Relaxed structures from a DFT study of one Cs atom on free-standing pristine monolayer 1H-NbS2

They can include metastable forms and reference structures, such as a clean host or a free molecule. Learned potentials proposed many of the starting structures, and made any amorphous part.

A slab (CsNb16S32), relaxed in rev-vdW-DF2:
49
Lattice="13.3287 0 0 -6.6643 11.543 0 0 0 17" pbc="T T F"
S 5.026 0.944 5.578
S 1.676 0.961 5.609
S 8.332 0.951 5.602
S 11.669 0.958 5.592
S 6.686 3.836 5.575
S 0.01 3.853 5.588
S 3.338 3.853 5.604
S 10.007 3.852 5.601
S -1.655 6.73 5.61
S 1.673 6.729 5.597
S 4.997 6.725 5.606
S 8.36 6.718 5.579
S -3.304 9.603 5.578
S 0.008 9.611 5.608
S 3.333 9.609 5.588
S 6.67 9.612 5.608
Nb 0.001 1.94 7.14
Nb 3.398 1.91 7.139
Nb 10.002 1.922 7.145
Nb 6.711 7.649 7.14
Nb -4.941 10.547 7.138
Nb 4.986 10.571 7.14
Nb 6.663 1.934 7.159
Nb -1.644 4.797 7.165
Nb 1.67 4.808 7.162
Nb 5.054 4.776 7.155
Nb 8.323 4.804 7.159
Nb -3.333 7.697 7.162
Nb 0.021 7.685 7.169
Nb 3.335 7.694 7.162
Nb -1.666 10.58 7.162
Nb 1.686 10.566 7.165
S 1.692 0.964 8.689
S 5.017 0.954 8.737
S 8.338 0.96 8.719
S 11.663 0.962 8.713
S 0.013 3.836 8.74
S 3.346 3.841 8.709
S 6.683 3.837 8.745
S 10.002 3.842 8.721
S -1.661 6.728 8.728
S 1.681 6.725 8.738
S 5.011 6.725 8.708
S 8.347 6.72 8.737
S -3.319 9.612 8.746
S 0.007 9.618 8.73
S 3.349 9.614 8.739
S 6.676 9.596 8.691
Cs -6.622 11.523 11.425

A slab (CsNb16S32), relaxed in rev-vdW-DF2:
49
Lattice="13.3287 0 0 -6.6643 11.543 0 0 0 17" pbc="T T F"
S 8.319 0.947 5.572
S 1.656 0.959 5.588
S 4.996 0.955 5.612
S 11.645 0.965 5.607
S 6.65 3.848 5.593
S -0.019 3.86 5.588
S 3.321 3.86 5.588
S 9.998 3.854 5.576
S -1.667 6.727 5.582
S 1.649 6.737 5.615
S 4.975 6.726 5.586
S 8.329 6.728 5.612
S -3.338 9.614 5.597
S 0 9.612 5.586
S 3.305 9.617 5.588
S 6.656 9.617 5.592
Nb 0.006 1.946 7.135
Nb 3.328 1.936 7.139
Nb 9.941 1.946 7.14
Nb 6.643 7.677 7.14
Nb -4.992 10.573 7.139
Nb 4.973 10.556 7.135
Nb 6.702 1.922 7.155
Nb -1.685 4.817 7.16
Nb 1.654 4.792 7.159
Nb 5.001 4.804 7.155
Nb 8.342 4.769 7.156
Nb -3.298 7.684 7.161
Nb -0.037 7.706 7.166
Nb 3.338 7.702 7.159
Nb -1.649 10.547 7.16
Nb 1.646 10.587 7.16
S 1.668 0.967 8.708
S 4.99 0.964 8.701
S 8.326 0.957 8.739
S 11.637 0.97 8.686
S -0.017 3.843 8.731
S 3.326 3.849 8.722
S 6.65 3.848 8.724
S 9.994 3.842 8.736
S -1.672 6.722 8.749
S 1.656 6.732 8.715
S 4.987 6.727 8.726
S 8.318 6.729 8.702
S -3.35 9.621 8.726
S 0.001 9.619 8.745
S 3.321 9.625 8.732
S 6.656 9.604 8.705
Cs 13.283 0.012 11.428
